Relaxed structures: amorphous Co77B18Ni5

A learned potential made each cell by melting and quenching, and DFT then relaxed it at 0 K.

A cell of the glass, with its volume free (B18Co76Ni5), relaxed in r2SCAN:
99
Lattice="9.9169 0 0 0 9.9169 0 0 0 9.9169" pbc="T T T"
Co 5.905 0.373 0.154
Co 3.67 1.179 0.424
Co 2.196 7.607 0.588
Co 5.614 7.859 0.611
Co 7.972 6.976 0.734
Co 9.375 0.514 0.793
Co 9.792 4.005 0.779
B 4.235 4.465 0.833
Co 5.646 2.884 0.887
Ni 1.58 2.277 1.195
Co 2.305 4.759 1.308
Co 5.931 5.451 1.256
B 7.809 3.468 1.392
Co 3.764 9.072 1.502
B 3.512 2.932 1.64
Co 0.452 6.265 1.558
Co 1.483 9.762 1.766
Co 7.337 9.2 1.861
Co 7.53 1.593 2.075
Co 9.592 8.294 2.142
Co 3.953 6.695 2.236
B 6.633 7.091 2.197
Co 5.327 0.931 2.44
Co 8.254 5.296 2.386
Co 9.49 2.885 2.78
B 0.672 4.649 2.777
Co 3.107 1.183 2.927
Co 4.309 4.441 2.873
B 1.063 1.479 3.035
Co 6.637 3.683 3.044
Co 1.892 7.697 3.004
Co 5.43 8.462 3.068
Co 9.237 0.377 3.319
Co 2.157 3.272 3.336
B 3.339 9.137 3.49
Co 7.866 7.701 3.69
Co 5.928 6.09 3.776
B 6.279 1.914 3.979
Co 2.37 5.613 4.03
Co 9.915 6.205 3.995
B 8.648 4.221 4.105
Co 7.038 0.099 4.189
B 9.839 8.407 4.2
Co 1.537 9.773 4.34
Co 4.525 2.77 4.4
B 7.831 5.743 4.471
Co 4.639 0.229 4.707
Co 8.1 2.34 4.697
Ni 3.829 7.599 4.677
Co 0.373 1.809 4.984
Co 0.743 4.038 4.997
B 2.845 3.901 5.296
Co 6.391 4.075 5.31
Co 2.654 1.791 5.417
Co 4.313 5.316 5.392
Co 1.416 7.708 5.446
Co 6.086 8.227 5.36
Co 8.913 9.76 5.717
Co 8.851 7.236 5.776
Ni 6.203 1.774 6.042
Co 8.683 4.714 6.114
B 2.915 6.602 6.18
Co 6.758 6.176 6.268
B 4.313 1.323 6.39
Co 3.044 9.287 6.376
Co 0.907 5.752 6.68
Co 1.066 0.569 6.836
Co 4.249 3.298 6.808
Ni 9.018 2.21 6.982
B 5.307 5.135 7.121
Co 1.679 3.258 7.155
Co 4.638 7.264 7.178
Co 7.429 8.411 7.249
Co 5.269 9.679 7.159
Co 0.173 8.261 7.377
Co 7.049 3.627 7.57
Co 3.161 5.214 7.643
Co 7.205 0.821 7.893
Ni 2.307 7.533 7.943
Co 3.058 1.234 7.954
Co 8.669 6.398 8.038
Co 9.501 4.115 8.28
Co 9.289 0.174 8.361
Co 5.312 2.001 8.494
B 5.854 8.46 8.619
Co 6.353 6.461 8.682
Co 0.652 1.992 8.935
Co 5.248 4.401 8.944
Co 3.891 8.943 9.007
Co 1.224 5.755 9.127
Co 3.25 3.27 9.334
Co 1.663 9.713 9.313
B 1.39 3.801 9.412
Co 7.723 8.897 9.501
Co 8.044 2.236 9.578
Co 3.929 6.337 9.626
Co 7.572 4.632 9.709
Co 0.035 7.936 9.66
B 9.274 5.737 9.842

A cell of the glass, with its volume free (B18Co78Ni5), relaxed in r2SCAN:
101
Lattice="9.9783 0 0 0 9.9783 0 0 0 9.9783" pbc="T T T"
Co 3.907 3.137 0.03
Co 5.591 1.263 0.066
Co 6.397 3.548 0.17
Co 3.384 0.452 0.284
Co 1.466 3.074 0.337
B 2.806 4.887 0.394
Co 8.319 7.033 0.804
Co 8.846 3.055 0.871
Co 6.585 8.856 0.975
Co 0.023 5.13 1.201
Co 4.94 5.029 1.379
Co 0.325 1.088 1.465
Co 7.457 1.192 1.475
Co 2.436 6.569 1.621
Co 4.085 8.322 1.605
Co 7.49 5.082 1.669
Co 1.752 9.181 1.696
Ni 8.851 9.125 1.858
Co 2.819 1.726 2.034
Co 4.995 2.725 2.137
B 6.997 3.175 2.083
Co 2.912 4.072 2.204
Co 5.972 6.975 2.22
Co 5.099 0.35 2.347
Co 0.276 7.284 2.311
Co 0.679 3.052 2.668
B 7.838 7.542 2.721
B 3.316 9.671 3.109
B 0.348 9.398 3.159
Co 8.527 3.564 3.303
Ni 1.287 5.344 3.323
Co 3.874 6.09 3.442
Co 8.921 0.953 3.476
Co 6.231 4.757 3.541
Co 8.762 5.907 3.545
Co 6.982 9.294 3.46
Co 1.625 0.81 3.716
Co 6.594 1.878 3.65
Co 2.104 7.897 3.754
Co 4.741 8.236 3.985
Ni 4.005 1.555 4.163
Co 9.05 8.273 4.21
Co 4.317 3.93 4.255
Co 2.121 3.24 4.482
B 0.518 6.65 4.643
Co 6.813 7.029 4.584
B 7.961 2.718 4.93
Co 0.027 2.23 5.012
Co 5.663 0.112 5.162
Co 9.95 4.618 5.185
Co 3.136 9.459 5.277
Co 0.211 9.826 5.394
Co 7.476 4.735 5.477
Co 2.401 5.512 5.467
B 3.403 7.401 5.467
Co 7.982 0.85 5.749
Co 4.844 5.924 5.71
Co 6.104 2.524 5.844
Co 8.973 6.771 6.025
Co 1.978 1.385 6.069
Co 1.424 7.832 6.08
Co 7.464 8.632 6.189
Co 3.741 3.577 6.445
Co 4.189 1.25 6.547
B 5.782 4.343 6.571
Co 5.04 8.293 6.58
Co 8.68 3.017 6.741
Co 1.183 3.462 6.813
B 8.969 4.99 7.004
Co 6.774 6.427 7.063
Co 0.895 5.832 7.232
B 1.227 9.645 7.165
Co 6.141 0.417 7.528
Co 9.861 1.2 7.528
Co 3.211 6.865 7.564
Co 9.539 8.597 7.625
Co 3.093 9.447 7.709
B 8.102 0.072 7.76
Co 5.332 2.715 8.108
Co 7.307 4.344 8.051
B 1.448 7.913 8.109
Co 4.892 5.056 8.179
Co 2.556 2.01 8.287
B 5.282 7.118 8.255
Co 2.607 4.443 8.365
B 4.327 0.894 8.536
Co 8.948 6.319 8.596
Co 7.289 8.212 8.606
Ni 7.793 1.985 8.786
Co 9.777 3.91 8.759
Co 4.982 8.877 9.22
B 6.992 0.092 9.323
Co 1.264 0.256 9.287
B 9.884 1.873 9.492
Ni 1.418 6.104 9.475
Co 6.493 6.121 9.646
Co 8.918 0.045 9.669
Co 2.609 8.236 9.707
B 8.23 4.825 9.83
Co 4.076 6.531 9.842
Co 0.228 8.109 9.975

A cell of the glass, with its volume free (B18Co76Ni5), relaxed in r2SCAN:
99
Lattice="9.9328 0 0 0 9.9328 0 0 0 9.9328" pbc="T T T"
Co 4.707 5.494 0.047
B 5.302 9.497 0.15
Co 9.714 8.831 0.197
Co 6.994 8.471 0.273
Co 8.619 6.649 0.404
Co 1.102 1.022 0.456
B 8.89 0.737 0.636
Co 3.096 2.254 0.668
Co 2.543 7.201 0.824
Co 0.694 5.523 0.939
Co 3.487 9.629 1.013
Co 2.958 4.603 1.223
Co 4.901 7.514 1.152
B 1.577 9.003 1.244
Co 5.226 1.39 1.363
Co 7.203 2.914 1.599
Co 6.641 6.014 1.576
Co 5.069 3.767 1.836
Ni 9.616 2.189 2.013
Co 8.841 4.547 2.122
Co 7.582 0.763 2.327
Co 0.463 7.591 2.256
Co 8.052 8.323 2.255
Co 5.683 9.252 2.32
Co 9.87 9.867 2.315
Co 2.066 0.727 2.598
Co 1.431 3.445 2.564
B 8.245 6.387 2.789
Co 2.062 5.978 2.926
B 4.104 0.395 2.97
Co 3.533 2.458 2.958
Co 4.504 5.851 2.991
Co 3.23 8.216 2.992
B 9.888 5.93 3.308
Co 6.638 4.463 3.382
B 3.135 4.379 3.478
Co 5.692 1.71 3.694
Co 8.442 2.658 3.907
Co 6.48 7.161 3.898
B 7.036 9.177 3.855
Co 1.166 9.178 4.231
Co 8.871 9.916 4.309
Co 0.676 1.672 4.428
Co 8.865 7.565 4.381
Co 0.656 4.506 4.498
B 4.509 7.146 4.555
Co 5.09 9.192 4.607
B 7.252 1.038 4.732
Co 4.716 3.64 4.666
Co 8.3 5.232 4.734
Ni 3.211 0.763 4.772
Co 1.128 6.89 4.868
Co 2.399 3.143 5.027
Co 3.17 5.65 5.182
Co 2.969 8.239 5.338
Co 6.956 3.15 5.495
Co 5.742 5.524 5.532
Co 7.209 9.223 5.958
Co 5.642 1.134 6.12
Co 8.822 1.3 6.203
Co 9.313 3.598 6.212
Co 7.539 6.986 6.301
Co 9.747 8.49 6.275
B 1.016 2.209 6.44
B 3.613 4.109 6.434
Co 1.44 0.171 6.545
Co 9.78 5.974 6.549
Co 5.175 7.663 6.5
Co 3.474 2.051 6.786
Co 3.783 9.586 7.008
Co 5.375 3.408 7.133
Co 1.65 4.104 7.167
Co 7.437 4.868 7.172
Co 2.278 7.345 7.285
Ni 4.264 5.669 7.525
B 7.474 0.544 7.656
Co 7.667 2.625 7.9
B 0.035 2.684 7.95
B 5.92 1.562 8.067
B 0.378 9 8.14
Co 5.915 9.293 8.102
B 8.385 6.395 8.231
Ni 8.244 8.486 8.153
Co 1.865 1.701 8.339
Co 9.345 0.771 8.505
B 5.828 4.763 8.463
Co 9.575 4.718 8.577
Co 6.395 6.799 8.602
Co 0.381 7.045 8.637
Co 3.496 3.61 8.712
Co 4.081 7.806 8.85
Ni 4.234 0.952 8.974
Co 2.301 5.653 8.987
Co 2.135 9.171 8.989
Co 5.648 2.992 9.562
Co 7.064 0.944 9.748
Co 7.407 4.648 9.721
Co 1.214 3.472 9.803
Co 8.909 2.772 9.856

A cell of the glass, with its volume free (B18Co78Ni5), relaxed in r2SCAN:
101
Lattice="10.0003 0 0 0 10.0003 0 0 0 10.0003" pbc="T T T"
Co 6.707 0.38 0.014
B 4.756 1.539 0.033
Co 0.407 3.582 0.141
Co 4.326 3.765 0.188
Co 8.215 4.333 0.348
Co 9.56 6.269 0.303
Co 2.274 4.995 0.872
Co 7.106 6.461 0.87
Co 1.683 9.425 0.947
Co 9.016 9.748 0.994
B 7.095 8.664 1.145
B 0.182 8.046 1.271
Co 4.61 9.763 1.319
Co 4.781 5.942 1.363
Co 3.161 1.705 1.471
Co 7.98 2.231 1.748
B 1.815 3.23 1.737
Ni 6.305 4.228 1.679
Co 5.576 2.018 1.821
Ni 3.249 7.763 1.878
Co 0.451 1.618 1.998
B 8.569 5.64 2.087
Ni 9.95 4.154 2.26
Co 0.935 6.529 2.29
Co 6.967 0.109 2.538
B 2.934 5.922 2.505
Co 8.495 7.724 2.48
Co 5.747 7.947 2.543
Co 3.89 3.907 2.557
B 8.994 0.33 2.923
Co 2.556 0.051 3.033
Co 0.442 8.867 3.102
Co 6.946 6.119 3.393
Co 7.854 4.051 3.484
B 5.563 4.598 3.494
Co 2.18 2.405 3.592
Co 4.708 0.93 3.724
Co 1.844 4.707 3.683
Co 4.385 6.198 3.786
Co 9.524 5.788 4.015
Co 8.224 1.783 4.06
Co 4.096 8.64 4.061
Co 5.956 2.803 4.238
Co 2.196 7.26 4.163
B 6.126 9.471 4.229
Co 0.495 0.956 4.404
Co 9.869 3.404 4.532
B 8.388 7.393 4.584
B 1.618 9.254 4.648
Co 8.191 9.348 4.563
Co 3.824 3.485 5.112
Co 6.327 7.66 5.098
Co 2.872 1.014 5.333
Co 5.704 5.115 5.464
Co 6.669 1.003 5.659
Co 0.454 7.12 5.684
Co 7.761 3.428 5.757
Co 2.351 5.369 5.821
Co 7.913 5.828 5.825
B 4.713 1.685 5.869
Co 1.603 3.085 5.927
Co 4.165 7.041 6.005
Co 4.883 9.556 5.997
Co 2.565 8.768 6.21
Co 0.216 9.344 6.23
Co 9.284 1.693 6.315
B 8.202 9.953 6.5
Co 9.964 4.917 6.551
Co 8.266 7.947 6.698
Co 5.763 3.085 6.976
B 6.637 4.906 7.244
B 3.432 0.343 7.26
Co 1.486 1.019 7.265
Co 3.401 2.589 7.426
Co 4.196 4.932 7.397
Co 2.353 6.89 7.514
Co 5.986 6.9 7.462
Co 7.457 1.447 7.832
Co 6.57 9.179 7.763
Ni 0.377 2.955 7.966
Co 8.098 3.66 8.049
Co 0.069 7.162 8.046
Co 5.183 1.038 8.062
Co 4.145 8.541 8.059
Co 9.209 9.84 8.308
Ni 1.79 4.848 8.423
Co 8.037 5.995 8.359
Co 1.665 8.983 8.403
B 9.755 4.94 8.696
Co 5.99 5.048 9.212
Co 3.218 0.518 9.311
Co 3.857 6.33 9.267
Co 7.989 8.105 9.388
Co 2.432 2.783 9.495
Co 0.86 1.053 9.618
Co 8.755 1.905 9.648
Co 6.423 2.737 9.596
B 0.084 8.542 9.633
Co 1.738 7.152 9.942
Co 5.556 7.985 9.885
B 3.385 8.514 9.971
